Relaxed surfaces of NbGaGe (Fdd2)

Miller indices refer to the conventional cell with roughly a = 5.0 Å, b = 8.9 Å, c = 8.7 Å. A slab's termination, or an adsorbate's site, needn't be the most stable one. Unless it was free, the lattice is the bulk crystal's, which may come from another functional.

A (111) slab with N added as an adsorbate (24 Ga, 24 Ge, 1 N and 24 Nb atoms), relaxed in r2SCAN with the first 34 atoms held:
73
Lattice="-2.5964 9.6905 0 -10.2504 0 0 0 0 26.5781" pbc="T T F"
Ge -6.105 1.357 6.477
Ge -0.98 1.357 6.477
Ge -7.807 3.304 7.102
Ge -2.681 3.304 7.102
Ge -11.684 7.951 7.237
Ge -6.559 7.951 7.237
Nb -9.049 8.685 7.544
Nb -3.924 8.685 7.544
Nb -10.31 3.641 7.551
Nb -5.185 3.641 7.551
Nb -8.974 0.819 8.357
Nb -3.848 0.819 8.357
Nb -7.628 5.657 8.46
Nb -2.503 5.657 8.46
Ga -10.168 6.254 8.485
Ga -5.043 6.254 8.485
Ga -6.416 1.491 8.948
Ga -1.291 1.491 8.948
Ga -8.918 3.386 9.751
Ga -3.793 3.386 9.751
Ga -7.654 8.231 9.751
Ga -2.529 8.231 9.751
Ge -6.356 4.014 10.073
Ge -1.231 4.014 10.073
Ge -10.217 8.86 10.073
Ge -5.091 8.86 10.073
Ge -10.183 1.088 11.056
Ge -5.058 1.088 11.056
Ge -8.918 5.933 11.056
Ge -3.793 5.933 11.056
Nb -7.62 1.721 11.38
Nb -2.495 1.721 11.38
Nb -11.481 6.567 11.38
Nb -6.356 6.567 11.38
Nb -10.191 3.627 12.374
Nb -5.077 3.644 12.406
Nb -8.928 8.459 12.356
Nb -3.806 8.486 12.368
Ga -7.641 4.312 12.703
Ga -2.509 4.317 12.682
Ga -11.492 9.155 12.702
Ga -6.39 9.15 12.654
Ga -6.284 1.365 13.708
Ga -1.165 1.373 13.697
Ga -10.165 6.217 13.677
Ga -5.028 6.214 13.709
Ge -8.872 1.986 13.972
Ge -3.753 2.017 13.986
Ge -7.604 6.855 14.04
Ge -2.489 6.862 13.962
Ge -5.037 8.807 14.837
Ge -1.164 3.876 14.885
Ge -10.117 8.724 14.871
Ge -6.275 3.985 14.994
Nb -8.899 4.498 15.417
Nb -3.686 4.53 15.371
Nb -12.683 9.404 15.44
Nb -7.564 9.38 15.471
Nb -2.484 1.729 16.206
Nb -11.464 6.441 16.161
Nb -7.651 1.623 16.256
Nb -6.364 6.558 16.334
Ga -3.721 7.009 16.599
Ga -5 2.334 16.666
Ga -8.961 6.888 16.704
Ga -10.249 2.153 16.879
N -8.583 3.208 17.076
Ga -1.687 4.151 17.429
Ga -10.778 8.758 17.423
Ge -5.064 9.034 17.383
Ga -7.053 4.324 17.698
Ge -6.125 0.5 18.107
Ga -7.35 8.218 18.129

A (111) slab (24 Ga, 24 Ge and 24 Nb atoms), relaxed in r2SCAN with the first 34 atoms held:
72
Lattice="-2.5964 9.6905 0 -10.2504 0 0 0 0 26.5781" pbc="T T F"
Ge -6.105 1.357 6.477
Ge -0.98 1.357 6.477
Ge -7.807 3.304 7.102
Ge -2.681 3.304 7.102
Ge -11.684 7.951 7.237
Ge -6.559 7.951 7.237
Nb -9.049 8.685 7.544
Nb -3.924 8.685 7.544
Nb -10.31 3.641 7.551
Nb -5.185 3.641 7.551
Nb -8.974 0.819 8.357
Nb -3.848 0.819 8.357
Nb -7.628 5.657 8.46
Nb -2.503 5.657 8.46
Ga -10.168 6.254 8.485
Ga -5.043 6.254 8.485
Ga -6.416 1.491 8.948
Ga -1.291 1.491 8.948
Ga -8.918 3.386 9.751
Ga -3.793 3.386 9.751
Ga -7.654 8.231 9.751
Ga -2.529 8.231 9.751
Ge -6.356 4.014 10.073
Ge -1.231 4.014 10.073
Ge -10.217 8.86 10.073
Ge -5.091 8.86 10.073
Ge -10.183 1.088 11.056
Ge -5.058 1.088 11.056
Ge -8.918 5.933 11.056
Ge -3.793 5.933 11.056
Nb -7.62 1.721 11.38
Nb -2.495 1.721 11.38
Nb -11.481 6.567 11.38
Nb -6.356 6.567 11.38
Nb -10.183 3.623 12.386
Nb -5.071 3.626 12.387
Nb -8.93 8.478 12.362
Nb -3.801 8.472 12.371
Ga -7.642 4.317 12.696
Ga -2.512 4.307 12.691
Ga -11.495 9.146 12.702
Ga -6.387 9.145 12.66
Ga -6.295 1.368 13.726
Ga -1.171 1.366 13.69
Ga -10.155 6.196 13.679
Ga -5.022 6.2 13.713
Ge -8.888 1.981 14.015
Ge -3.763 2.014 14
Ge -7.614 6.86 14.045
Ge -2.483 6.864 13.977
Ge -5.057 8.792 14.85
Ge -6.283 3.947 14.902
Ge -1.168 3.887 14.885
Ge -10.137 8.777 14.896
Nb -8.89 4.495 15.353
Nb -3.693 4.541 15.428
Nb -12.729 9.383 15.404
Nb -7.585 9.387 15.487
Nb -2.46 1.678 16.192
Nb -11.5 6.401 16.188
Nb -7.598 1.635 16.269
Nb -6.367 6.572 16.343
Ga -3.737 7.037 16.593
Ga -10.136 2.209 16.682
Ga -4.958 2.326 16.694
Ga -8.984 6.901 16.654
Ga -1.618 4.038 17.421
Ga -6.864 4.143 17.388
Ga -10.872 8.743 17.407
Ge -5.18 9.029 17.388
Ge -6.175 0.399 18.071
Ga -7.41 8.103 18.223
